Relaxed structures from a DFT study of these cases:
- the reaction RuO4 → RuO3* + O* at a full inhibitor layer of N,N-dimethylaniline (bound by PhNMe2 → C8H10N* + ½ H2; 2.2 per nm²) on bare TiN(100)
- the reaction RuO4 → RuO3* + O* at a full inhibitor layer of N,N-dimethylaniline (bound by PhNMe2 → C8H10N* + ½ H2; 2.2 per nm²), less one molecule per cell, on bare TiN(100)

They can include metastable forms and reference structures, such as a clean host or a free molecule. Learned potentials proposed many of the starting structures, and made any amorphous part.

A slab (C32H40N84O4RuTi80, net moment 0.9 μB), relaxed in r2SCAN+rVV10 with the first 80 atoms held:
241
Lattice="13.3585 0 0 0 13.3585 0 0 0 25" pbc="T T F"
N 0 0 6
N 6.679 0 6
Ti 4.676 0.668 6
Ti 11.355 0.668 6
N 2.672 1.336 6
N 9.351 1.336 6
Ti 0.668 2.004 6
Ti 7.347 2.004 6
N 5.343 2.672 6
N 12.023 2.672 6
Ti 3.34 3.34 6
Ti 10.019 3.34 6
N 1.336 4.008 6
N 8.015 4.008 6
Ti 6.011 4.676 6
Ti 12.691 4.676 6
N 4.008 5.343 6
N 10.687 5.343 6
Ti 2.004 6.011 6
Ti 8.683 6.011 6
N 0 6.679 6
N 6.679 6.679 6
Ti 4.676 7.347 6
Ti 11.355 7.347 6
N 2.672 8.015 6
N 9.351 8.015 6
Ti 0.668 8.683 6
Ti 7.347 8.683 6
N 5.343 9.351 6
N 12.023 9.351 6
Ti 3.34 10.019 6
Ti 10.019 10.019 6
N 1.336 10.687 6
N 8.015 10.687 6
Ti 6.011 11.355 6
Ti 12.691 11.355 6
N 4.008 12.023 6
N 10.687 12.023 6
Ti 2.004 12.691 6
Ti 8.683 12.691 6
Ti 0 0 8.112
Ti 6.679 0 8.112
N 4.676 0.668 8.112
N 11.355 0.668 8.112
Ti 2.672 1.336 8.112
Ti 9.351 1.336 8.112
N 0.668 2.004 8.112
N 7.347 2.004 8.112
Ti 5.343 2.672 8.112
Ti 12.023 2.672 8.112
N 3.34 3.34 8.112
N 10.019 3.34 8.112
Ti 1.336 4.008 8.112
Ti 8.015 4.008 8.112
N 6.011 4.676 8.112
N 12.691 4.676 8.112
Ti 4.008 5.343 8.112
Ti 10.687 5.343 8.112
N 2.004 6.011 8.112
N 8.683 6.011 8.112
Ti 0 6.679 8.112
Ti 6.679 6.679 8.112
N 4.676 7.347 8.112
N 11.355 7.347 8.112
Ti 2.672 8.015 8.112
Ti 9.351 8.015 8.112
N 0.668 8.683 8.112
N 7.347 8.683 8.112
Ti 5.343 9.351 8.112
Ti 12.023 9.351 8.112
N 3.34 10.019 8.112
N 10.019 10.019 8.112
Ti 1.336 10.687 8.112
Ti 8.015 10.687 8.112
N 6.011 11.355 8.112
N 12.691 11.355 8.112
Ti 4.008 12.023 8.112
Ti 10.687 12.023 8.112
N 2.004 12.691 8.112
N 8.683 12.691 8.112
N 6.678 0.004 10.232
Ti 4.697 0.656 10.216
Ti 11.385 0.656 10.224
N 2.677 1.342 10.228
N 9.36 1.334 10.24
Ti 0.664 1.999 10.233
Ti 7.35 1.995 10.226
N 5.343 2.674 10.228
N 12.026 2.684 10.249
Ti 3.339 3.387 10.218
Ti 10.016 3.371 10.232
Ti 6.02 4.676 10.227
Ti 12.694 4.721 10.249
N 4.007 5.347 10.24
Ti 1.988 6.006 10.235
Ti 8.725 6.019 10.24
N 6.691 6.683 10.238
N 13.354 6.684 10.228
Ti 4.665 7.312 10.213
N 2.661 8.019 10.247
Ti 0.618 8.671 10.244
Ti 7.381 8.699 10.225
N 5.344 9.348 10.24
N 12.016 9.344 10.245
Ti 3.314 10.03 10.236
Ti 10.036 9.983 10.248
Ti 12.709 11.338 10.246
Ti 6.032 11.372 10.217
N 3.999 12.024 10.232
Ti 1.959 12.695 10.222
Ti 8.645 12.677 10.24
N 13.354 13.354 10.248
N 1.329 4.005 10.26
N 8.018 4.012 10.253
N 10.697 5.348 10.266
Ti 11.361 7.342 10.311
N 9.362 8.012 10.266
N 1.333 10.677 10.257
N 8.025 10.685 10.264
N 10.682 12.016 10.251
Ti 2.671 1.338 12.211
Ti 9.334 1.332 12.226
Ti 12.035 2.646 12.235
Ti 5.356 2.679 12.212
Ti 6.664 6.676 12.218
Ti 2.696 8.017 12.236
Ti 5.335 9.349 12.213
Ti 4.01 12.022 12.224
Ti 10.698 12.043 12.237
N 4.657 0.68 12.321
N 11.349 0.67 12.349
N 3.364 3.335 12.303
N 10.026 3.316 12.326
Ti 1.376 4.002 12.348
Ti 8.024 4.008 12.346
N 2.026 6.005 12.272
N 8.667 6.003 12.319
N 11.354 7.323 12.324
N 4.681 7.355 12.337
N 0.691 8.715 12.311
N 7.323 8.684 12.339
N 10.004 10.051 12.299
N 5.989 11.337 12.318
N 12.68 11.343 12.314
N 2.014 12.706 12.315
N 0.677 1.998 12.368
N 7.343 2.006 12.355
N 6.012 4.681 12.355
N 12.695 4.652 12.376
N 3.345 10.017 12.369
Ti 1.341 10.708 12.365
Ti 7.972 10.744 12.378
N 8.687 12.703 12.359
Ti 6.655 13.354 12.42
Ti 4.008 5.334 12.463
Ti 10.694 5.283 12.522
Ti 0.025 13.352 12.479
Ti 9.319 8.015 12.61
Ti 0.065 6.691 12.75
Ti 12 9.364 12.709
O 9.433 8.064 14.35
O 0.309 6.752 14.378
O 11.84 9.301 14.42
H 2.163 1.745 14.589
C 3.601 5.531 14.613
C 13.23 12.932 14.621
C 6.42 13.16 14.569
H 5.076 1.465 14.675
H 3.629 2.804 14.679
N 1.792 3.825 14.716
N 8.163 4.015 14.682
C 10.324 5.228 14.684
H 9.812 10.452 14.717
N 1.46 11.004 14.709
H 3.57 11.218 14.663
H 2.646 12.761 14.72
H 8.213 1.897 14.769
H 0.072 2.668 14.798
H 9.827 2.711 14.756
H 6.256 3.183 14.822
H 5.15 7.019 14.827
H 2.437 9.151 14.77
N 7.783 11.064 14.778
H 11.838 1.204 14.851
H 7.671 8.949 14.867
C 2.619 2.643 15.035
H 6.287 4.941 15.006
H 6.11 9.819 15.041
H 9.542 12.197 14.952
C 8.804 2.743 15.129
H 13.17 4.397 15.14
H 0.69 9.056 15.108
C 2.697 11.737 15.081
C 6.806 4.02 15.248
C 8.993 5.098 15.215
C 9.194 11.195 15.216
C 12.261 0.316 15.317
C 5.639 0.743 15.259
C 0.466 3.552 15.298
C 2.498 4.987 15.299
H 12.28 5.899 15.273
C 4.29 6.546 15.301
C 1.595 9.637 15.27
C 7.175 9.812 15.299
C 0.336 11.779 15.287
C 7.03 12.194 15.368
C 11.243 5.787 15.558
Ru 10.692 8.284 15.805
H 2.641 2.479 16.119
H 8.83 2.711 16.224
H 2.813 11.755 16.17
H 6.83 3.881 16.334
C 8.566 5.879 16.255
H 1.844 9.664 16.336
H 9.308 11.071 16.295
H 0.524 3.309 16.365
H 7.258 9.745 16.388
C 2.097 5.462 16.545
C 13.164 11.376 16.508
C 5.521 0.798 16.64
H 7.536 5.883 16.588
C 3.923 7.014 16.559
C 11.756 13.315 16.563
C 10.885 6.417 16.793
C 6.954 12.244 16.766
H 11.002 0.57 17.047
H 1.217 5.068 17.034
C 9.505 6.67 16.995
H 4.495 7.803 17.038
H 0.106 10.448 16.973
H 4.908 1.559 17.113
C 12.193 12.139 17.147
C 2.802 6.48 17.174
O 10.846 9.252 17.189
H 7.475 11.514 17.373
C 6.212 13.225 17.405
H 11.633 6.59 17.562
H 9.167 7.152 17.904
H 2.469 6.847 18.138
H 11.777 11.789 18.084
H 6.164 13.248 18.487

A slab (C24H30N83O4RuTi80), relaxed in r2SCAN+rVV10 with the first 80 atoms held:
222
Lattice="13.3585 0 0 0 13.3585 0 0 0 25" pbc="T T F"
N 0 0 6
N 6.679 0 6
Ti 4.676 0.668 6
Ti 11.355 0.668 6
N 2.672 1.336 6
N 9.351 1.336 6
Ti 0.668 2.004 6
Ti 7.347 2.004 6
N 5.343 2.672 6
N 12.023 2.672 6
Ti 3.34 3.34 6
Ti 10.019 3.34 6
N 1.336 4.008 6
N 8.015 4.008 6
Ti 6.011 4.676 6
Ti 12.691 4.676 6
N 4.008 5.343 6
N 10.687 5.343 6
Ti 2.004 6.011 6
Ti 8.683 6.011 6
N 0 6.679 6
N 6.679 6.679 6
Ti 4.676 7.347 6
Ti 11.355 7.347 6
N 2.672 8.015 6
N 9.351 8.015 6
Ti 0.668 8.683 6
Ti 7.347 8.683 6
N 5.343 9.351 6
N 12.023 9.351 6
Ti 3.34 10.019 6
Ti 10.019 10.019 6
N 1.336 10.687 6
N 8.015 10.687 6
Ti 6.011 11.355 6
Ti 12.691 11.355 6
N 4.008 12.023 6
N 10.687 12.023 6
Ti 2.004 12.691 6
Ti 8.683 12.691 6
Ti 0 0 8.112
Ti 6.679 0 8.112
N 4.676 0.668 8.112
N 11.355 0.668 8.112
Ti 2.672 1.336 8.112
Ti 9.351 1.336 8.112
N 0.668 2.004 8.112
N 7.347 2.004 8.112
Ti 5.343 2.672 8.112
Ti 12.023 2.672 8.112
N 3.34 3.34 8.112
N 10.019 3.34 8.112
Ti 1.336 4.008 8.112
Ti 8.015 4.008 8.112
N 6.011 4.676 8.112
N 12.691 4.676 8.112
Ti 4.008 5.343 8.112
Ti 10.687 5.343 8.112
N 2.004 6.011 8.112
N 8.683 6.011 8.112
Ti 0 6.679 8.112
Ti 6.679 6.679 8.112
N 4.676 7.347 8.112
N 11.355 7.347 8.112
Ti 2.672 8.015 8.112
Ti 9.351 8.015 8.112
N 0.668 8.683 8.112
N 7.347 8.683 8.112
Ti 5.343 9.351 8.112
Ti 12.023 9.351 8.112
N 3.34 10.019 8.112
N 10.019 10.019 8.112
Ti 1.336 10.687 8.112
Ti 8.015 10.687 8.112
N 6.011 11.355 8.112
N 12.691 11.355 8.112
Ti 4.008 12.023 8.112
Ti 10.687 12.023 8.112
N 2.004 12.691 8.112
N 8.683 12.691 8.112
N 6.68 0.01 10.242
Ti 4.702 0.657 10.227
Ti 11.353 0.703 10.246
N 2.669 1.342 10.248
N 9.355 1.335 10.238
Ti 0.645 2 10.237
Ti 7.391 2.008 10.239
N 5.347 2.666 10.249
Ti 3.327 3.378 10.224
N 8.015 4.001 10.229
Ti 12.666 4.645 10.24
Ti 6.021 4.667 10.225
N 4.015 5.34 10.233
N 10.689 5.337 10.234
Ti 2.018 5.987 10.228
Ti 8.703 5.961 10.217
N 0.002 6.674 10.244
N 6.686 6.68 10.239
Ti 4.656 7.315 10.216
Ti 11.338 7.309 10.21
N 2.67 8.013 10.235
N 9.347 8.011 10.24
Ti 0.676 8.704 10.228
Ti 7.352 8.701 10.229
N 5.341 9.349 10.231
N 12.017 9.349 10.244
Ti 3.331 10.03 10.229
Ti 10.003 10.033 10.23
N 1.339 10.686 10.241
Ti 6.04 11.37 10.218
Ti 12.722 11.381 10.219
N 4.005 12.027 10.231
Ti 1.966 12.684 10.224
Ti 8.655 12.712 10.237
N 13.349 0.007 10.257
N 12.022 2.671 10.253
Ti 10.015 3.349 10.31
N 1.328 4.003 10.269
N 8.02 10.698 10.259
N 10.686 12.034 10.254
Ti 2.668 1.336 12.225
Ti 5.328 2.665 12.235
Ti 0 6.689 12.224
Ti 6.666 6.69 12.22
Ti 2.675 8.01 12.229
Ti 9.347 8.043 12.222
Ti 5.344 9.347 12.216
Ti 12.028 9.357 12.224
Ti 4.003 12.027 12.22
Ti 10.696 12.001 12.241
N 11.369 0.638 12.312
N 7.311 1.995 12.309
N 3.346 3.323 12.345
N 10.017 3.328 12.302
N 6.005 4.679 12.319
N 12.717 4.709 12.307
N 1.999 6.032 12.344
N 8.66 6.051 12.294
N 11.358 7.369 12.344
Ti 1.353 10.68 12.34
N 5.989 11.339 12.306
N 12.684 11.322 12.296
N 2.013 12.698 12.327
N 4.661 0.668 12.37
N 0.682 1.991 12.379
Ti 1.409 4.051 12.385
Ti 4.004 5.346 12.437
N 4.68 7.358 12.352
N 0.663 8.679 12.379
N 7.344 8.675 12.366
N 3.352 10.016 12.36
N 10.027 10.019 12.377
Ti 7.992 10.695 12.363
N 8.694 12.681 12.351
Ti 0.021 13.291 12.501
Ti 6.636 13.324 12.455
Ti 12.105 2.659 12.608
Ti 9.319 1.27 12.676
Ti 7.972 4.031 12.697
Ti 10.678 5.399 12.684
O 11.882 2.819 14.335
Ru 9.943 3.501 14.274
O 9.384 1.526 14.385
O 8.007 4.091 14.445
O 10.623 5.409 14.438
C 3.973 5.276 14.581
C 13.137 12.66 14.626
C 6.75 13.14 14.597
H 5.997 6.035 14.702
H 6.644 8.938 14.73
H 5.588 10.393 14.657
N 7.656 10.802 14.747
N 1.521 10.888 14.691
H 3.576 11.407 14.656
H 5.911 1.767 14.772
N 1.675 4.253 14.79
H 12.951 4.663 14.84
H 2.746 9.196 14.755
H 9.029 9.212 14.799
H 2.435 12.791 14.773
H 11.582 0.771 14.88
H 0.607 2.426 14.927
H 0.671 6.099 14.87
H 2.395 2.287 15.007
H 1.015 8.861 15.022
C 6.489 9.955 15.096
C 2.639 11.775 15.095
C 0.519 5.075 15.23
C 1.829 9.552 15.234
H 9.719 10.798 15.215
C 0.281 11.484 15.228
C 6.394 0.943 15.299
C 1.52 2.869 15.313
C 5.11 5.743 15.266
C 8.851 10.151 15.327
C 7.385 12.14 15.347
C 12.016 13.218 15.264
C 2.916 4.83 15.377
H 6.349 9.923 16.182
H 2.757 11.761 16.185
H 0.449 5.118 16.321
H 2.014 9.582 16.312
C 13.029 10.894 16.333
H 1.477 2.855 16.405
H 8.719 9.905 16.384
C 11.403 12.651 16.383
C 6.676 1.145 16.642
C 5.201 5.803 16.647
C 7.684 12.325 16.697
C 2.986 4.895 16.774
H 0.059 9.986 16.773
H 10.526 13.131 16.805
C 11.9 11.473 16.908
H 6.402 2.078 17.122
H 6.111 6.152 17.122
C 7.343 0.15 17.341
H 8.184 11.557 17.272
H 2.159 4.556 17.386
C 4.117 5.383 17.408
H 11.433 10.997 17.764
H 7.597 0.283 18.386
H 4.154 5.417 18.491

A slab (C24H30N83O4RuTi80), relaxed in r2SCAN+rVV10 with the first 80 atoms held:
222
Lattice="13.3585 0 0 0 13.3585 0 0 0 25" pbc="T T F"
N 0 0 6
N 6.679 0 6
Ti 4.676 0.668 6
Ti 11.355 0.668 6
N 2.672 1.336 6
N 9.351 1.336 6
Ti 0.668 2.004 6
Ti 7.347 2.004 6
N 5.343 2.672 6
N 12.023 2.672 6
Ti 3.34 3.34 6
Ti 10.019 3.34 6
N 1.336 4.008 6
N 8.015 4.008 6
Ti 6.011 4.676 6
Ti 12.691 4.676 6
N 4.008 5.343 6
N 10.687 5.343 6
Ti 2.004 6.011 6
Ti 8.683 6.011 6
N 0 6.679 6
N 6.679 6.679 6
Ti 4.676 7.347 6
Ti 11.355 7.347 6
N 2.672 8.015 6
N 9.351 8.015 6
Ti 0.668 8.683 6
Ti 7.347 8.683 6
N 5.343 9.351 6
N 12.023 9.351 6
Ti 3.34 10.019 6
Ti 10.019 10.019 6
N 1.336 10.687 6
N 8.015 10.687 6
Ti 6.011 11.355 6
Ti 12.691 11.355 6
N 4.008 12.023 6
N 10.687 12.023 6
Ti 2.004 12.691 6
Ti 8.683 12.691 6
Ti 0 0 8.112
Ti 6.679 0 8.112
N 4.676 0.668 8.112
N 11.355 0.668 8.112
Ti 2.672 1.336 8.112
Ti 9.351 1.336 8.112
N 0.668 2.004 8.112
N 7.347 2.004 8.112
Ti 5.343 2.672 8.112
Ti 12.023 2.672 8.112
N 3.34 3.34 8.112
N 10.019 3.34 8.112
Ti 1.336 4.008 8.112
Ti 8.015 4.008 8.112
N 6.011 4.676 8.112
N 12.691 4.676 8.112
Ti 4.008 5.343 8.112
Ti 10.687 5.343 8.112
N 2.004 6.011 8.112
N 8.683 6.011 8.112
Ti 0 6.679 8.112
Ti 6.679 6.679 8.112
N 4.676 7.347 8.112
N 11.355 7.347 8.112
Ti 2.672 8.015 8.112
Ti 9.351 8.015 8.112
N 0.668 8.683 8.112
N 7.347 8.683 8.112
Ti 5.343 9.351 8.112
Ti 12.023 9.351 8.112
N 3.34 10.019 8.112
N 10.019 10.019 8.112
Ti 1.336 10.687 8.112
Ti 8.015 10.687 8.112
N 6.011 11.355 8.112
N 12.691 11.355 8.112
Ti 4.008 12.023 8.112
Ti 10.687 12.023 8.112
N 2.004 12.691 8.112
N 8.683 12.691 8.112
N 6.679 0 10.229
Ti 4.697 0.658 10.222
Ti 11.386 0.654 10.221
N 2.677 1.34 10.234
N 9.362 1.337 10.247
Ti 0.666 2.001 10.237
Ti 7.341 1.973 10.213
N 5.342 2.672 10.233
N 12.028 2.68 10.247
Ti 3.339 3.379 10.221
Ti 10.035 3.373 10.217
N 8.013 4.011 10.245
Ti 5.989 4.681 10.225
Ti 12.688 4.72 10.239
N 3.999 5.346 10.248
N 10.693 5.345 10.232
Ti 1.997 5.998 10.241
Ti 8.732 6.037 10.216
N 0.002 6.683 10.234
N 6.688 6.681 10.243
Ti 4.664 7.314 10.215
N 2.663 8.017 10.248
N 9.353 8.018 10.241
Ti 0.623 8.672 10.235
Ti 7.379 8.698 10.231
N 5.346 9.349 10.245
N 12.019 9.352 10.233
Ti 3.321 10.031 10.236
Ti 10.03 9.98 10.243
Ti 12.712 11.342 10.239
Ti 6.036 11.377 10.224
N 4.003 12.025 10.234
Ti 1.963 12.693 10.223
Ti 8.65 12.675 10.234
N 1.328 4.005 10.26
Ti 11.349 7.341 10.308
N 1.336 10.678 10.255
N 8.024 10.685 10.267
N 10.683 12.014 10.252
N 13.356 13.354 10.25
Ti 2.67 1.337 12.22
Ti 9.338 1.329 12.228
Ti 12.032 2.647 12.231
Ti 5.353 2.667 12.226
Ti 8.007 4.002 12.221
Ti 6.652 6.667 12.224
Ti 2.696 8.017 12.234
Ti 5.335 9.351 12.222
Ti 4.02 12.028 12.228
Ti 10.69 12.047 12.236
N 4.663 0.677 12.343
N 11.35 0.672 12.348
N 7.355 2.015 12.348
N 3.355 3.327 12.311
N 12.707 4.647 12.32
N 1.997 6.02 12.325
N 8.651 5.986 12.302
N 4.682 7.354 12.345
N 11.363 7.35 12.295
N 0.697 8.7 12.317
N 7.328 8.68 12.349
N 10.001 10.051 12.317
N 5.994 11.345 12.337
N 12.684 11.343 12.317
N 2.018 12.705 12.317
Ti 6.681 0.007 12.421
N 0.672 1.999 12.372
N 10.016 3.323 12.355
Ti 1.369 3.998 12.359
N 6.021 4.67 12.378
N 3.351 10.018 12.368
Ti 1.364 10.713 12.357
Ti 7.981 10.748 12.386
N 8.699 12.702 12.353
Ti 4.012 5.313 12.472
Ti 0.025 13.349 12.473
Ti 10.675 5.285 12.693
Ti 0.057 6.673 12.667
Ti 9.296 8.016 12.652
Ti 12.028 9.409 12.665
Ru 11.296 7.321 14.273
O 10.701 5.373 14.435
O 13.266 6.742 14.405
O 9.359 7.942 14.405
O 11.936 9.271 14.401
C 3.641 5.416 14.617
H 3.611 11.235 14.644
C 13.247 12.911 14.622
C 6.655 13.292 14.573
H 1.821 1.779 14.674
H 5.73 1.886 14.691
H 3.401 2.663 14.695
N 1.672 3.889 14.711
N 1.505 11.002 14.706
H 2.675 12.77 14.715
H 13.174 2.946 14.775
H 2.495 9.157 14.752
N 7.767 11.037 14.791
H 11.841 1.17 14.864
H 5.378 6.671 14.873
H 7.54 8.939 14.894
H 6.007 9.883 14.908
H 9.684 10.122 14.891
H 9.676 11.913 14.978
C 2.382 2.634 15.073
H 13.114 4.695 15.134
H 0.745 9.058 15.105
C 2.738 11.745 15.07
C 12.278 0.287 15.327
C 6.087 1.023 15.258
C 0.311 3.773 15.284
C 2.473 4.996 15.283
C 4.447 6.326 15.322
C 1.654 9.635 15.262
C 7.043 9.831 15.264
C 9.17 10.994 15.287
C 0.377 11.768 15.29
C 7.113 12.241 15.372
H 2.418 2.525 16.163
H 2.864 11.76 16.159
H 0.345 3.508 16.346
H 1.915 9.658 16.325
H 7.013 9.778 16.356
H 9.206 10.955 16.38
C 2.096 5.537 16.509
C 13.234 11.373 16.528
C 5.956 1.087 16.636
C 4.109 6.845 16.568
C 11.792 13.287 16.581
C 6.999 12.291 16.766
H 1.166 5.256 16.981
H 0.219 10.465 17.003
H 11.036 0.535 17.068
H 5.511 1.956 17.109
C 2.906 6.472 17.145
H 4.77 7.546 17.067
C 12.261 12.127 17.173
C 6.418 0.021 17.398
H 7.371 11.48 17.381
H 2.595 6.889 18.097
H 11.878 11.798 18.132
H 6.339 0.038 18.479

A slab (C24H30N83O4RuTi80), relaxed in r2SCAN+rVV10 with the first 80 atoms held:
222
Lattice="13.3585 0 0 0 13.3585 0 0 0 25" pbc="T T F"
N 0 0 6
N 6.679 0 6
Ti 4.676 0.668 6
Ti 11.355 0.668 6
N 2.672 1.336 6
N 9.351 1.336 6
Ti 0.668 2.004 6
Ti 7.347 2.004 6
N 5.343 2.672 6
N 12.023 2.672 6
Ti 3.34 3.34 6
Ti 10.019 3.34 6
N 1.336 4.008 6
N 8.015 4.008 6
Ti 6.011 4.676 6
Ti 12.691 4.676 6
N 4.008 5.343 6
N 10.687 5.343 6
Ti 2.004 6.011 6
Ti 8.683 6.011 6
N 0 6.679 6
N 6.679 6.679 6
Ti 4.676 7.347 6
Ti 11.355 7.347 6
N 2.672 8.015 6
N 9.351 8.015 6
Ti 0.668 8.683 6
Ti 7.347 8.683 6
N 5.343 9.351 6
N 12.023 9.351 6
Ti 3.34 10.019 6
Ti 10.019 10.019 6
N 1.336 10.687 6
N 8.015 10.687 6
Ti 6.011 11.355 6
Ti 12.691 11.355 6
N 4.008 12.023 6
N 10.687 12.023 6
Ti 2.004 12.691 6
Ti 8.683 12.691 6
Ti 0 0 8.112
Ti 6.679 0 8.112
N 4.676 0.668 8.112
N 11.355 0.668 8.112
Ti 2.672 1.336 8.112
Ti 9.351 1.336 8.112
N 0.668 2.004 8.112
N 7.347 2.004 8.112
Ti 5.343 2.672 8.112
Ti 12.023 2.672 8.112
N 3.34 3.34 8.112
N 10.019 3.34 8.112
Ti 1.336 4.008 8.112
Ti 8.015 4.008 8.112
N 6.011 4.676 8.112
N 12.691 4.676 8.112
Ti 4.008 5.343 8.112
Ti 10.687 5.343 8.112
N 2.004 6.011 8.112
N 8.683 6.011 8.112
Ti 0 6.679 8.112
Ti 6.679 6.679 8.112
N 4.676 7.347 8.112
N 11.355 7.347 8.112
Ti 2.672 8.015 8.112
Ti 9.351 8.015 8.112
N 0.668 8.683 8.112
N 7.347 8.683 8.112
Ti 5.343 9.351 8.112
Ti 12.023 9.351 8.112
N 3.34 10.019 8.112
N 10.019 10.019 8.112
Ti 1.336 10.687 8.112
Ti 8.015 10.687 8.112
N 6.011 11.355 8.112
N 12.691 11.355 8.112
Ti 4.008 12.023 8.112
Ti 10.687 12.023 8.112
N 2.004 12.691 8.112
N 8.683 12.691 8.112
N 6.679 0 10.229
Ti 4.696 0.658 10.222
Ti 11.386 0.654 10.221
N 2.677 1.341 10.234
N 9.362 1.337 10.247
Ti 0.666 2 10.237
Ti 7.34 1.973 10.213
N 5.342 2.672 10.232
N 12.028 2.68 10.246
Ti 3.34 3.378 10.221
Ti 10.035 3.373 10.217
N 8.013 4.011 10.245
Ti 5.99 4.681 10.225
Ti 12.688 4.72 10.238
N 3.999 5.346 10.248
N 10.694 5.345 10.232
Ti 1.997 5.998 10.241
Ti 8.732 6.037 10.215
N 0.001 6.683 10.235
N 6.688 6.681 10.243
Ti 4.664 7.314 10.215
N 2.662 8.018 10.247
N 9.353 8.018 10.242
Ti 0.622 8.672 10.235
Ti 7.379 8.698 10.232
N 5.346 9.349 10.245
N 12.019 9.351 10.233
Ti 3.323 10.031 10.236
Ti 10.03 9.98 10.243
Ti 12.712 11.342 10.238
Ti 6.035 11.377 10.224
N 4.003 12.025 10.234
Ti 1.963 12.694 10.223
Ti 8.65 12.675 10.233
N 13.355 13.354 10.25
N 1.328 4.005 10.261
Ti 11.347 7.34 10.304
N 1.336 10.677 10.255
N 8.024 10.685 10.267
N 10.683 12.014 10.251
Ti 2.669 1.338 12.22
Ti 9.337 1.329 12.228
Ti 12.032 2.647 12.231
Ti 5.354 2.667 12.226
Ti 8.008 4.002 12.221
Ti 6.651 6.667 12.224
Ti 2.696 8.017 12.234
Ti 5.336 9.351 12.222
Ti 4.019 12.029 12.228
Ti 10.69 12.049 12.235
N 4.663 0.677 12.344
N 11.349 0.673 12.347
N 7.355 2.014 12.347
N 3.355 3.328 12.312
N 12.707 4.646 12.319
N 1.996 6.019 12.325
N 8.651 5.986 12.3
N 4.682 7.354 12.344
N 11.364 7.353 12.296
N 0.697 8.7 12.317
N 7.328 8.68 12.349
N 10.001 10.05 12.317
N 5.994 11.345 12.337
N 12.684 11.343 12.317
N 2.018 12.705 12.317
Ti 6.679 0.005 12.422
N 0.672 1.999 12.372
N 10.015 3.322 12.355
Ti 1.369 3.999 12.359
N 6.02 4.67 12.379
N 3.35 10.017 12.369
Ti 1.364 10.712 12.357
Ti 7.982 10.747 12.386
N 8.699 12.701 12.353
Ti 4.012 5.312 12.473
Ti 0.025 13.348 12.474
Ti 10.675 5.288 12.695
Ti 0.057 6.671 12.666
Ti 9.297 8.013 12.654
Ti 12.028 9.412 12.662
Ru 11.284 7.306 14.274
O 10.692 5.361 14.439
O 13.257 6.736 14.402
O 9.35 7.935 14.408
O 11.93 9.258 14.396
C 3.633 5.425 14.617
H 3.607 11.233 14.646
C 13.244 12.908 14.622
C 6.657 13.292 14.573
H 1.833 1.78 14.672
H 5.729 1.884 14.691
H 3.407 2.675 14.699
N 1.671 3.89 14.711
N 1.501 10.999 14.707
H 2.669 12.768 14.718
H 13.179 2.933 14.777
H 2.492 9.154 14.755
N 7.772 11.036 14.791
H 11.834 1.165 14.861
H 5.361 6.692 14.872
H 7.53 8.94 14.895
H 6.004 9.895 14.906
H 9.683 10.11 14.889
H 9.686 11.901 14.977
C 2.387 2.639 15.073
H 13.106 4.684 15.13
H 0.741 9.054 15.104
C 2.733 11.742 15.073
C 12.271 0.283 15.324
C 6.093 1.024 15.259
C 0.31 3.766 15.283
C 2.465 5.001 15.281
C 4.432 6.343 15.32
C 1.649 9.632 15.263
C 7.039 9.836 15.264
C 9.174 10.985 15.286
C 0.371 11.764 15.289
C 7.124 12.245 15.372
H 2.419 2.529 16.164
H 2.858 11.756 16.162
H 0.345 3.505 16.346
H 1.907 9.655 16.327
H 7.006 9.786 16.356
H 9.211 10.945 16.379
C 2.083 5.545 16.505
C 13.225 11.368 16.525
C 5.974 1.093 16.638
C 4.087 6.867 16.562
C 11.783 13.282 16.577
C 7.022 12.299 16.767
H 1.153 5.26 16.975
H 0.209 10.459 17
H 11.025 0.528 17.063
H 5.532 1.963 17.111
C 2.885 6.487 17.139
H 4.741 7.574 17.06
C 12.25 12.12 17.168
C 6.446 0.031 17.4
H 7.4 11.491 17.381
H 2.57 6.905 18.088
H 11.864 11.79 18.126
H 6.377 0.052 18.481
